Relaxed structures from a DFT study of Os on Si's site in Si3N4 (P63/m)

They can include metastable forms and reference structures, such as a clean host or a free molecule. Learned potentials proposed many of the starting structures, and made any amorphous part.

A periodic cell (N96OsSi71, charge -2), relaxed in HSE06:
168
Lattice="0 -13.173 0 11.4082 -6.5865 0 -3.8027 6.5865 11.6245" pbc="T T T"
N 8.627 -15.33 0.727
Si 5.368 -14.719 0.744
Si 10.029 -14.292 0.713
N 1.364 -11.197 0.735
N 9.005 -11.157 0.738
Si 7.37 -10.56 0.679
Si -0.202 -10.453 0.746
N 4.825 -8.79 0.732
N 7.592 -8.802 0.721
N 0.017 -8.744 0.736
Si 1.619 -8.095 0.716
Si 9.186 -8.115 0.705
Si 6.218 -7.754 0.714
N 1.416 -6.378 0.722
N 9.013 -6.37 0.713
N 5.183 -4.583 0.738
Si 3.579 -3.929 0.726
N 1.045 -2.202 0.741
N 3.784 -2.224 0.722
Si 2.426 -1.16 0.734
N 5.066 -13.036 0.781
N 10.387 -17.571 2.184
Si 7.817 -15.844 2.176
N 6.229 -15.151 2.191
N 2.368 -13.384 2.188
N 9.994 -13.366 2.18
Si 5.18 -12.035 2.18
Si 2.21 -11.658 2.181
Si 9.816 -11.635 2.169
N 3.798 -10.984 2.194
N 6.591 -11.029 2.198
Si 4.02 -9.274 2.183
N 2.437 -8.558 2.176
N 10.036 -8.547 2.171
N 6.191 -6.794 2.174
Si 1.379 -5.435 2.179
Si 8.988 -5.432 2.171
Si 6.016 -5.065 2.179
N 0.007 -4.39 2.19
N 2.791 -4.432 2.179
N 7.611 -4.389 2.171
Si 0.212 -2.676 2.179
N 8.622 -15.347 3.628
Si 5.39 -14.696 3.646
Si 10.022 -14.322 3.626
N 1.374 -11.203 3.634
N 8.986 -11.192 3.635
Si -0.211 -10.498 3.638
Si 7.392 -10.505 3.622
N -0.004 -8.782 3.635
N 4.823 -8.76 3.634
N 7.606 -8.784 3.633
Si 1.591 -8.107 3.626
Si 9.198 -8.112 3.625
Si 6.228 -7.738 3.631
N 1.398 -6.39 3.62
N 9.015 -6.384 3.624
N 5.188 -4.61 3.628
Si 3.592 -3.927 3.636
N 1.018 -2.181 3.635
N 3.798 -2.202 3.63
Si 2.418 -1.16 3.64
N 5.203 -12.973 3.652
Si 5.189 -12.018 5.095
Si 2.214 -11.654 5.087
N 3.806 -10.976 5.092
N 6.586 -10.983 5.087
Si 4.018 -9.258 5.088
N 2.427 -8.568 5.076
N -1.437 -6.794 5.079
N 6.198 -6.781 5.079
Si 1.377 -5.449 5.09
Si 8.981 -5.435 5.078
Si -1.594 -5.067 5.083
Si 6.015 -5.051 5.093
N -0.003 -4.399 5.081
N 2.791 -4.447 5.063
N 7.613 -4.389 5.066
Si 0.216 -2.69 5.085
Si 7.815 -2.673 5.084
N -1.365 -1.966 5.082
N 6.231 -1.962 5.098
N 2.383 -0.21 5.093
N -1.016 2.157 5.08
N 8.65 -15.375 6.523
N 1.378 -11.172 6.525
N 8.971 -11.195 6.532
Si -0.224 -10.516 6.538
Si 7.404 -10.454 6.52
N -0.02 -8.811 6.539
N 4.825 -8.742 6.536
N 7.624 -8.744 6.531
Si 1.566 -8.134 6.523
Si 9.225 -8.096 6.542
Si -1.378 -7.745 6.531
Si 6.229 -7.707 6.548
N 1.262 -6.451 6.487
N 9.022 -6.377 6.533
N 5.204 -4.573 6.523
N 1.022 -2.204 6.534
N 3.788 -2.217 6.546
N 5.209 -12.956 6.556
Si 3.568 -3.976 6.581
Si 5.382 -1.527 6.563
Si 2.415 -1.169 6.554
N 2.753 -4.707 7.841
Si 5.226 -11.957 7.983
N 3.808 -10.962 7.992
N 6.588 -10.898 7.963
Si 4.012 -9.239 7.991
N 2.415 -8.562 7.984
N -1.451 -6.803 7.988
N 6.188 -6.756 7.992
Si 1.333 -5.513 7.98
Si -1.621 -5.075 7.993
Si 5.949 -5.001 8.037
N -0.035 -4.423 7.998
N 7.599 -4.389 7.975
Si 0.246 -2.732 7.99
Si 7.842 -2.687 7.982
N -1.33 -1.958 8.001
N 6.315 -1.894 7.976
N 2.287 -0.167 7.965
Si -2.447 1.156 7.988
Si 2.206 1.549 7.982
N -1.018 2.145 7.99
Si 7.383 -10.457 9.446
N -0.02 -8.812 9.443
N 4.821 -8.739 9.444
N 7.615 -8.746 9.445
Si 1.567 -8.132 9.445
Si -1.38 -7.748 9.445
Si 6.222 -7.697 9.443
N 1.27 -6.45 9.446
N -2.466 -4.625 9.446
N 5.163 -4.478 9.443
Os 3.233 -3.465 9.442
N 1.156 -2.298 9.445
Si -2.192 -1.511 9.442
Si 5.59 -1.352 9.447
Si 2.459 -1.062 9.446
N -2.398 0.208 9.441
N 5.47 0.372 9.446
N 1.384 2.004 9.444
Si -0.224 2.655 9.444
N -2.763 4.384 9.444
N 3.986 -1.695 9.45
Si 5.949 -5 10.849
Si 5.226 -11.957 10.908
N 3.808 -10.962 10.896
N 6.588 -10.898 10.929
Si 4.011 -9.239 10.897
N 2.415 -8.561 10.907
N -1.45 -6.803 10.902
N 6.187 -6.755 10.894
Si 1.332 -5.512 10.912
Si -1.621 -5.076 10.897
N -0.036 -4.422 10.897
N 7.6 -4.389 10.909
Si 0.246 -2.732 10.9
N -1.33 -1.959 10.884
N 6.316 -1.894 10.917
N 2.286 -0.167 10.926
Si -2.446 1.157 10.895
Si 2.206 1.55 10.907
N -1.018 2.145 10.896
Si -3.566 3.899 10.906
N 2.751 -4.703 11.044

A periodic cell (N96OsSi71, charge -2), relaxed in HSE06:
168
Lattice="0 -13.173 0 11.4082 -6.5865 0 -3.8027 6.5865 11.6245" pbc="T T T"
N 8.64 -15.375 0.72
Si 5.424 -14.69 0.703
Si 10.029 -14.334 0.721
N 5.232 -12.961 0.718
N 1.368 -11.219 0.723
N 8.952 -11.238 0.734
Si -0.218 -10.501 0.722
Si 7.393 -10.507 0.729
N 0.01 -8.782 0.732
N 4.843 -8.757 0.73
N 7.641 -8.803 0.749
Si 1.589 -8.068 0.725
Si 6.27 -7.752 0.731
N 1.377 -6.351 0.718
N 5.174 -4.629 0.723
Si 3.576 -3.905 0.719
N 3.856 -2.2 0.721
Si 2.442 -1.194 0.746
Si 9.288 -8.181 0.809
N 8.984 -6.416 0.751
N 1.146 -2.242 0.875
N 10.386 -17.597 2.181
Si 7.827 -15.86 2.166
N 6.254 -15.133 2.156
N 2.447 -13.364 2.196
N 9.995 -13.384 2.174
Si 5.176 -12.01 2.168
Si 2.215 -11.658 2.176
Si 9.818 -11.652 2.179
N 3.8 -10.96 2.169
N 6.575 -10.986 2.187
Si 4.017 -9.246 2.173
N 2.434 -8.532 2.175
N 6.205 -6.798 2.185
Si 8.978 -5.454 2.184
Si 1.369 -5.421 2.176
Si 6.011 -5.072 2.173
N -0.01 -4.395 2.228
N 2.8 -4.439 2.184
N 7.603 -4.398 2.181
Si 0.234 -2.671 2.205
N 10.043 -8.565 2.328
N 8.637 -15.358 3.61
Si 5.393 -14.688 3.589
Si 10.032 -14.329 3.623
N 5.211 -12.96 3.617
N 1.375 -11.202 3.63
N 8.968 -11.217 3.638
Si -0.214 -10.505 3.631
Si 7.393 -10.497 3.636
N 0.004 -8.787 3.63
N 4.819 -8.752 3.63
Si 1.591 -8.1 3.629
Si 6.227 -7.739 3.639
N 1.403 -6.38 3.634
N 5.178 -4.621 3.63
Si 3.591 -3.915 3.625
N 3.806 -2.198 3.615
Si 2.418 -1.158 3.635
N 7.599 -8.782 3.67
Si 9.192 -8.101 3.711
N 8.998 -6.376 3.662
N 1.028 -2.18 3.696
N 6.231 -1.963 5.022
Si 5.179 -12.012 5.071
Si 2.212 -11.654 5.084
N 3.8 -10.97 5.069
N 6.583 -10.995 5.089
Si 4.013 -9.257 5.078
N 2.43 -8.551 5.082
N -1.399 -6.792 5.074
N 6.194 -6.79 5.091
Si 1.375 -5.429 5.083
Si 8.978 -5.423 5.103
Si -1.593 -5.07 5.087
Si 6.012 -5.062 5.086
N -0.005 -4.388 5.112
N 2.783 -4.416 5.08
N 7.599 -4.383 5.077
Si 0.209 -2.669 5.12
Si 7.817 -2.667 5.059
N 2.399 -0.201 5.092
N -1.014 2.168 5.088
N -1.38 -1.969 5.154
N 8.638 -15.352 6.482
N 5.197 -12.962 6.511
N 1.381 -11.205 6.538
N 8.975 -11.21 6.543
Si -0.208 -10.503 6.543
Si 7.391 -10.502 6.547
N 0.009 -8.787 6.533
N 4.829 -8.769 6.527
Si 1.594 -8.104 6.537
Si -1.379 -7.746 6.532
Si 6.226 -7.74 6.544
N 1.413 -6.379 6.535
N 5.166 -4.626 6.534
Si 3.588 -3.911 6.532
N 3.796 -2.196 6.504
Si 5.388 -1.515 6.463
Si 2.422 -1.153 6.541
N 7.604 -8.784 6.562
Si 9.193 -8.096 6.586
N 9.002 -6.375 6.555
N 1.017 -2.168 6.569
N 6.241 -1.976 7.846
Si 5.176 -12.041 7.99
N 3.802 -10.985 7.978
N 6.581 -11.008 7.995
Si 4.024 -9.274 7.98
N 2.452 -8.547 7.978
N -1.35 -6.78 7.972
N 6.187 -6.796 7.992
Si 1.373 -5.426 7.988
Si -1.588 -5.074 7.995
Si 6.014 -5.062 7.993
N -0.003 -4.376 8.004
N 2.772 -4.403 7.981
N 7.595 -4.392 7.955
Si 0.214 -2.661 8.02
Si 7.84 -2.668 7.972
N -1.369 -1.946 8.032
N 2.404 -0.211 7.996
Si -2.434 1.17 8.009
Si 2.209 1.513 7.998
N -1 2.149 7.987
N -2.656 4.346 9.302
N 0.055 -8.787 9.436
N 4.836 -8.788 9.428
Si 1.623 -8.104 9.438
Si -1.358 -7.78 9.422
Si 6.225 -7.747 9.445
N 1.43 -6.376 9.438
N 5.149 -4.651 9.438
N -2.436 -4.634 9.449
Si 3.589 -3.921 9.439
N 3.838 -2.217 9.424
Si 5.485 -1.595 9.365
Si 2.467 -1.166 9.449
N 5.181 0.17 9.422
N 1.373 1.958 9.447
Si 7.388 -10.5 9.454
N 7.614 -8.781 9.452
N 1.041 -2.172 9.461
Si -2.215 -1.48 9.475
N -2.427 0.237 9.467
Si -0.225 2.682 9.452
N 3.806 -11.004 10.893
N 6.541 -10.952 10.9
Si 4.041 -9.292 10.887
N 2.473 -8.547 10.884
N -1.344 -6.818 10.897
N 6.159 -6.816 10.895
Si 1.375 -5.427 10.891
Si -1.592 -5.104 10.898
Si 6.018 -5.072 10.898
N -0.008 -4.386 10.898
N 2.772 -4.399 10.896
N 7.517 -4.338 10.903
Si 0.218 -2.668 10.907
Os 7.258 -2.078 10.9
N -1.363 -1.946 10.912
N 7.363 -0.456 10.9
N 2.418 -0.22 10.902
Si 5.185 1.105 10.899
Si -2.514 1.268 10.904
Si 2.21 1.505 10.898
N -1.016 2.165 10.898

A periodic cell (N96OsSi71, charge -3, net moment 1 μB), relaxed in HSE06:
168
Lattice="0 -13.173 0 11.4082 -6.5865 0 -3.8027 6.5865 11.6245" pbc="T T T"
N 8.649 -15.38 0.724
Si 5.431 -14.706 0.693
Si 10.028 -14.33 0.718
N 5.238 -12.973 0.712
N 8.949 -11.253 0.737
N 1.372 -11.214 0.727
Si -0.21 -10.485 0.725
Si 7.395 -10.513 0.728
N 0.018 -8.768 0.742
N 4.842 -8.763 0.731
Si 1.597 -8.062 0.727
Si 6.277 -7.757 0.732
N 1.393 -6.347 0.717
N 5.205 -4.625 0.715
Si 3.602 -3.913 0.712
N 3.851 -2.203 0.719
Si 2.427 -1.193 0.735
N 7.632 -8.817 0.764
Si 9.293 -8.196 0.814
N 8.938 -6.443 0.814
N 1.101 -2.194 0.862
N 10.386 -17.594 2.183
Si 7.832 -15.859 2.167
N 6.256 -15.134 2.154
N 2.452 -13.366 2.194
N 10 -13.384 2.177
Si 5.179 -12.018 2.161
Si 2.218 -11.662 2.175
Si 9.822 -11.651 2.177
N 3.804 -10.965 2.167
N 6.576 -10.996 2.188
Si 4.02 -9.251 2.171
N 2.439 -8.534 2.177
N 6.193 -6.8 2.188
Si 8.969 -5.455 2.194
Si 1.376 -5.416 2.171
Si 6.018 -5.072 2.173
N -0.003 -4.395 2.227
N 2.811 -4.438 2.177
N 7.603 -4.391 2.205
Si 0.22 -2.663 2.195
N 10.028 -8.593 2.352
N 8.637 -15.354 3.615
Si 5.394 -14.691 3.583
Si 10.034 -14.329 3.625
N 5.211 -12.964 3.61
N 1.377 -11.203 3.63
N 8.968 -11.222 3.639
Si -0.214 -10.506 3.631
Si 7.394 -10.498 3.634
N 0.006 -8.788 3.634
N 4.819 -8.755 3.631
Si 1.593 -8.101 3.629
Si 6.225 -7.739 3.639
N 1.408 -6.379 3.631
N 5.179 -4.622 3.631
Si 3.594 -3.915 3.622
N 3.807 -2.198 3.613
Si 2.417 -1.161 3.629
N 7.594 -8.783 3.679
Si 9.188 -8.101 3.719
N 8.999 -6.374 3.68
N 1.027 -2.182 3.692
N 6.23 -1.965 5.016
Si 5.181 -12.014 5.062
Si 2.213 -11.655 5.083
N 3.801 -10.972 5.06
N 6.584 -10.996 5.087
Si 4.015 -9.259 5.078
N 2.432 -8.552 5.082
N -1.394 -6.794 5.076
N 6.195 -6.789 5.092
Si 1.376 -5.429 5.08
Si 8.98 -5.422 5.114
Si -1.593 -5.072 5.087
Si 6.014 -5.061 5.087
N -0.005 -4.39 5.109
N 2.784 -4.418 5.077
N 7.601 -4.382 5.088
Si 0.207 -2.67 5.116
Si 7.818 -2.664 5.066
N 2.395 -0.203 5.088
N -1.012 2.17 5.093
N -1.38 -1.969 5.163
N 8.636 -15.348 6.488
N 5.195 -12.963 6.494
N 1.383 -11.204 6.537
N 8.976 -11.21 6.542
Si -0.205 -10.501 6.548
Si 7.39 -10.506 6.549
N 0.011 -8.786 6.534
N 4.831 -8.766 6.524
Si 1.596 -8.106 6.539
Si -1.379 -7.746 6.538
Si 6.229 -7.739 6.545
N 1.415 -6.381 6.531
N 5.166 -4.629 6.534
Si 3.589 -3.913 6.532
N 3.791 -2.197 6.495
Si 5.385 -1.517 6.459
Si 2.418 -1.155 6.538
N 7.606 -8.785 6.564
Si 9.195 -8.095 6.592
N 9.007 -6.373 6.566
N 1.017 -2.173 6.565
N 6.228 -2.001 7.83
Si 5.162 -12.044 7.978
N 3.799 -10.977 7.952
N 6.581 -11.012 7.996
Si 4.029 -9.272 7.981
N 2.456 -8.545 7.977
N -1.333 -6.774 7.97
N 6.191 -6.794 7.991
Si 1.375 -5.436 7.988
Si -1.582 -5.073 7.994
Si 6.02 -5.058 7.996
N 0.004 -4.379 8.001
N 2.774 -4.416 7.977
N 7.602 -4.388 7.961
Si 0.218 -2.664 8.019
Si 7.832 -2.656 7.991
N -1.365 -1.948 8.034
N 2.387 -0.213 7.989
Si -2.427 1.176 8.018
Si 2.214 1.513 7.998
N -0.989 2.151 7.995
N -2.684 4.399 9.31
N 0.056 -8.787 9.438
N 4.845 -8.794 9.426
N 7.622 -8.769 9.445
Si 1.633 -8.119 9.446
Si -1.368 -7.774 9.429
Si 6.224 -7.743 9.449
N 1.439 -6.386 9.439
N 5.146 -4.664 9.436
N -2.425 -4.621 9.443
Si 3.589 -3.931 9.438
N 3.822 -2.235 9.407
Si 5.479 -1.616 9.363
Si 2.472 -1.169 9.446
N 5.102 0.137 9.353
Si 7.398 -10.488 9.452
N 1.04 -2.176 9.459
Si -2.207 -1.475 9.477
N -2.411 0.24 9.47
N 1.403 1.963 9.456
Si -0.2 2.678 9.46
N 7.037 -0.319 10.808
N 3.898 -11.074 10.893
N 6.563 -10.9 10.901
Si 4.076 -9.365 10.888
N 2.492 -8.587 10.883
N -1.335 -6.81 10.897
N 6.164 -6.809 10.896
Si 1.374 -5.434 10.889
Si -1.596 -5.106 10.897
Si 6.032 -5.051 10.899
N -0.007 -4.39 10.897
N 2.771 -4.41 10.896
N 7.532 -4.336 10.901
Si 0.222 -2.671 10.906
Os 7.182 -2.037 10.912
N -1.358 -1.946 10.914
N 2.407 -0.236 10.902
Si 5.397 0.944 10.893
Si -2.507 1.277 10.904
Si 2.286 1.499 10.897
N -1 2.162 10.898

A periodic cell (N96OsSi71, charge -4, net moment 2 μB), relaxed in HSE06:
168
Lattice="0 -13.173 0 11.4082 -6.5865 0 -3.8027 6.5865 11.6245" pbc="T T T"
N 8.624 -15.291 0.739
Si 5.321 -14.714 0.73
Si 10.124 -14.353 0.736
N 5.293 -12.941 0.725
N 1.418 -11.18 0.721
N 8.96 -11.213 0.726
Si 7.367 -10.47 0.721
Si -0.149 -10.413 0.728
N 0.037 -8.765 0.73
N 7.5 -8.797 0.718
Si 9.053 -8.106 0.718
Os 5.53 -7.936 0.722
Si 2.294 -7.744 0.723
N 3.802 -6.85 0.722
N 9.021 -6.37 0.725
N 1.28 -6.315 0.722
Si 3.662 -5.136 0.723
N 5.306 -4.634 0.724
N 0.976 -2.116 0.709
N 3.794 -2.105 0.724
Si 2.468 -1.162 0.714
Si 0.169 -2.631 2.134
N 10.436 -17.602 2.176
Si 7.824 -15.81 2.174
N 6.237 -15.133 2.183
N 10.009 -13.365 2.194
N 2.365 -13.338 2.172
Si 5.204 -12.025 2.174
Si 9.793 -11.652 2.175
Si 2.249 -11.608 2.168
N 3.855 -10.959 2.207
N 6.609 -11.017 2.199
Si 4.164 -9.218 2.238
N 2.502 -8.591 2.241
N 9.976 -8.552 2.155
Si 1.307 -5.422 2.202
Si 9.02 -5.42 2.169
Si 6.096 -5.077 2.201
N 2.819 -4.587 2.182
N -0.036 -4.35 2.185
N 7.665 -4.355 2.196
N 6.231 -6.746 2.338
N 8.631 -15.325 3.643
Si 5.377 -14.715 3.613
Si 10.047 -14.321 3.631
N 5.206 -12.982 3.639
N 1.398 -11.174 3.636
N 8.973 -11.207 3.642
Si -0.197 -10.501 3.626
Si 7.39 -10.489 3.639
Si 1.6 -8.136 3.613
Si 9.182 -8.1 3.617
N 1.333 -6.41 3.642
N 9.043 -6.372 3.634
N 5.223 -4.548 3.642
Si 3.61 -3.933 3.564
N 0.999 -2.164 3.586
N 3.777 -2.207 3.627
Si 2.415 -1.144 3.581
N 0 -8.791 3.663
N 7.612 -8.785 3.68
Si 6.231 -7.733 3.679
N 4.872 -8.796 3.788
Si 0.203 -2.677 5.032
N 2.383 -0.206 5.047
Si 5.182 -12.03 5.084
Si 2.211 -11.654 5.079
N 3.802 -10.991 5.128
N 6.592 -11.018 5.097
N 2.421 -8.562 5.108
N -1.412 -6.792 5.098
Si 1.381 -5.447 5.074
Si 8.996 -5.427 5.08
Si -1.591 -5.069 5.082
Si 6.021 -5.061 5.085
N 0.001 -4.395 5.067
N 2.795 -4.437 5.05
N 7.618 -4.384 5.092
Si 7.816 -2.667 5.078
N -1.38 -1.972 5.069
N 6.228 -1.968 5.083
N -1.006 2.173 5.093
Si 4.007 -9.272 5.154
N 6.207 -6.78 5.152
N 8.621 -15.347 6.541
N 5.216 -12.975 6.543
N 1.375 -11.197 6.534
N 8.981 -11.202 6.534
Si 7.393 -10.501 6.543
N 7.598 -8.785 6.545
Si 1.587 -8.113 6.55
Si 9.191 -8.11 6.526
Si -1.383 -7.742 6.546
N 1.405 -6.388 6.536
N 9.022 -6.382 6.53
N 5.184 -4.605 6.541
Si 3.589 -3.922 6.508
N 1.016 -2.184 6.467
N 3.796 -2.203 6.507
Si 5.389 -1.528 6.532
Si 2.415 -1.157 6.489
Si -0.211 -10.503 6.558
N -0.008 -8.785 6.556
N 4.814 -8.761 6.601
Si 6.216 -7.739 6.573
N 0 -4.404 7.946
Si 0.206 -2.685 7.917
N 2.404 -0.198 7.913
Si 5.188 -12.018 7.996
N 3.811 -10.975 8.002
N 6.599 -11.008 7.995
Si 4.007 -9.256 8.04
N 2.418 -8.557 8.008
N -1.422 -6.794 7.993
N 6.196 -6.786 8.015
Si 1.382 -5.442 7.99
Si -1.589 -5.067 7.989
Si 6.015 -5.065 7.995
N 2.793 -4.434 7.966
N 7.611 -4.392 7.982
Si 7.814 -2.675 7.995
N -1.379 -1.974 7.965
N 6.231 -1.971 7.985
Si -2.419 1.142 7.994
Si 2.215 1.521 7.989
N -1.01 2.16 8.016
N 1.072 -2.211 9.283
N -0.028 -8.792 9.443
N 7.605 -8.792 9.424
N 1.401 -6.393 9.437
N -2.404 -4.589 9.431
N 5.173 -4.615 9.435
Si 3.589 -3.903 9.425
N 3.812 -2.2 9.378
Si 5.382 -1.516 9.441
Si 2.431 -1.148 9.387
N -2.467 0.178 9.425
N 5.24 0.211 9.44
N 1.416 2.034 9.431
N -2.805 4.425 9.449
Si 7.408 -10.502 9.458
N 4.828 -8.739 9.468
Si 1.571 -8.127 9.473
Si -1.389 -7.73 9.467
Si 6.243 -7.734 9.472
Si -2.203 -1.549 9.46
Si -0.194 2.655 9.505
N 2.43 -0.16 10.729
Si 0.362 -2.632 10.833
N -1.3 -2.005 10.83
Si 5.217 -12.008 10.906
N 6.633 -11.017 10.905
N 3.862 -10.943 10.89
Si 4.02 -9.225 10.929
N 2.433 -8.547 10.903
N -1.438 -6.752 10.879
N 6.207 -6.776 10.905
Si 1.402 -5.438 10.901
Si 5.991 -5.064 10.902
Si -1.553 -5.022 10.899
N 0.052 -4.373 10.867
N 2.807 -4.431 10.868
N 7.571 -4.35 10.873
Si 7.776 -2.63 10.908
N 6.175 -1.966 10.904
Si -2.495 1.165 10.866
Si 2.293 1.508 10.872
N -0.984 2.001 10.887

A periodic cell (N96OsSi71, charge -5, net moment 1 μB), relaxed in HSE06:
168
Lattice="0 -13.173 0 11.4082 -6.5865 0 -3.8027 6.5865 11.6245" pbc="T T T"
N 8.634 -15.353 0.724
Si 5.419 -14.672 0.696
Si 10.013 -14.318 0.712
N 5.22 -12.943 0.736
N 1.391 -11.177 0.739
Si -0.203 -10.473 0.719
Si 7.379 -10.51 0.729
N 0.011 -8.755 0.741
N 4.836 -8.757 0.73
Si 1.591 -8.06 0.724
Si 6.286 -7.751 0.718
N 1.402 -6.349 0.719
N 5.145 -4.655 0.731
Si 3.578 -3.9 0.717
N 3.856 -2.196 0.73
Si 2.425 -1.19 0.726
N 8.908 -11.295 0.75
N 7.625 -8.821 0.767
Si 9.334 -8.257 0.76
N 9.029 -6.475 0.78
N 1.159 -2.241 0.869
Si 8.976 -5.466 2.132
Si 0.208 -2.668 2.15
N 10.383 -17.58 2.173
Si 7.826 -15.866 2.152
N 6.251 -15.127 2.155
N 2.449 -13.354 2.194
N 10.003 -13.386 2.186
Si 5.168 -12.004 2.18
Si 2.218 -11.652 2.177
Si 9.807 -11.656 2.175
N 3.799 -10.951 2.189
N 6.563 -10.984 2.201
Si 4.018 -9.24 2.171
N 2.434 -8.527 2.18
N 6.202 -6.8 2.185
Si 1.363 -5.414 2.168
Si 6.008 -5.071 2.157
N -0.019 -4.404 2.222
N 2.792 -4.437 2.188
N 7.6 -4.402 2.199
N 10.019 -8.621 2.353
N 8.627 -15.358 3.615
Si 5.387 -14.687 3.584
Si 10.022 -14.334 3.626
N 5.205 -12.958 3.628
N 1.372 -11.198 3.633
N 8.954 -11.233 3.645
Si -0.223 -10.507 3.622
Si 7.388 -10.494 3.641
N 0.001 -8.788 3.636
N 4.812 -8.745 3.635
Si 1.585 -8.099 3.63
Si 6.226 -7.736 3.634
N 1.4 -6.379 3.632
N 5.172 -4.624 3.629
Si 3.586 -3.913 3.619
N 3.798 -2.196 3.613
Si 2.401 -1.162 3.618
N 7.591 -8.781 3.687
Si 9.188 -8.095 3.699
N 8.997 -6.369 3.652
N 1.013 -2.181 3.679
N 6.221 -1.959 5.017
Si 5.174 -12.015 5.089
Si 2.206 -11.655 5.085
N 3.795 -10.969 5.067
N 6.576 -10.991 5.096
Si 4.01 -9.257 5.084
N 2.426 -8.549 5.084
N -1.405 -6.799 5.081
N 6.19 -6.79 5.091
Si 1.368 -5.426 5.077
Si 8.971 -5.422 5.09
Si -1.602 -5.076 5.088
Si 6.005 -5.062 5.083
N -0.014 -4.388 5.105
N 2.776 -4.415 5.076
N 7.591 -4.381 5.084
Si 0.198 -2.663 5.102
Si 7.807 -2.662 5.071
N 2.388 -0.202 5.083
N -1.018 2.169 5.084
N -1.388 -1.963 5.155
N 8.622 -15.352 6.495
N 5.197 -12.957 6.524
N 1.377 -11.206 6.537
N 8.969 -11.21 6.54
Si -0.214 -10.503 6.542
N 0.002 -8.786 6.53
N 4.822 -8.767 6.531
Si 1.588 -8.106 6.544
Si -1.397 -7.752 6.548
Si 6.222 -7.741 6.546
N 1.408 -6.378 6.527
N 8.998 -6.37 6.549
N 5.151 -4.64 6.528
Si 3.583 -3.907 6.529
N 3.787 -2.194 6.484
Si 5.384 -1.512 6.472
Si 2.417 -1.152 6.537
Si 7.382 -10.503 6.558
N 7.602 -8.784 6.561
Si 9.188 -8.09 6.583
N 1.009 -2.164 6.557
N 6.216 -2.032 7.82
Si 5.175 -12.054 8.044
N 3.799 -10.989 7.96
N 6.577 -10.99 8.005
Si 4.024 -9.281 8.001
N 2.449 -8.542 7.98
N -1.346 -6.77 7.972
N 6.194 -6.796 7.984
Si 1.365 -5.42 7.98
Si -1.586 -5.069 7.995
Si 6.003 -5.064 7.997
N -0.005 -4.367 7.981
N 2.76 -4.401 7.968
N 7.585 -4.399 7.961
Si 0.214 -2.655 8.015
Si 7.813 -2.664 8.024
N -1.37 -1.939 8.025
N 2.4 -0.214 7.989
Si -2.441 1.178 8.008
Si 2.207 1.513 8.011
N -1.009 2.152 7.976
N -2.644 4.349 9.306
N 0.056 -8.783 9.423
N 4.83 -8.766 9.429
N 7.615 -8.753 9.445
Si 1.618 -8.086 9.447
Si -1.375 -7.776 9.44
N 1.418 -6.358 9.423
N 5.105 -4.707 9.423
N -2.414 -4.593 9.432
Si 3.575 -3.923 9.44
N 3.822 -2.235 9.404
Si 5.531 -1.671 9.413
N 5.227 0.112 9.395
N 1.343 1.932 9.436
Si -0.224 2.686 9.448
Si 7.402 -10.472 9.458
Si 6.209 -7.73 9.457
N 1.034 -2.173 9.455
Si -2.212 -1.47 9.473
Si 2.482 -1.165 9.456
N -2.402 0.241 9.46
N 3.736 -10.94 10.892
N 6.59 -10.909 10.9
Si 4.014 -9.336 10.89
N 2.481 -8.448 10.884
N -1.215 -6.811 10.895
N 6.161 -6.793 10.897
Si 1.34 -5.426 10.892
Si -1.638 -5.139 10.898
Si 6.014 -5.008 10.898
N -0.037 -4.383 10.897
N 2.746 -4.404 10.897
N 7.536 -4.371 10.903
Si 0.213 -2.673 10.904
Os 7.155 -2.182 10.899
N -1.362 -1.934 10.91
N 7.464 -0.258 10.902
N 2.386 -0.228 10.899
Si 6.017 0.585 10.9
Si -2.501 1.271 10.901
Si 2.262 1.529 10.896
N -1.012 2.172 10.895
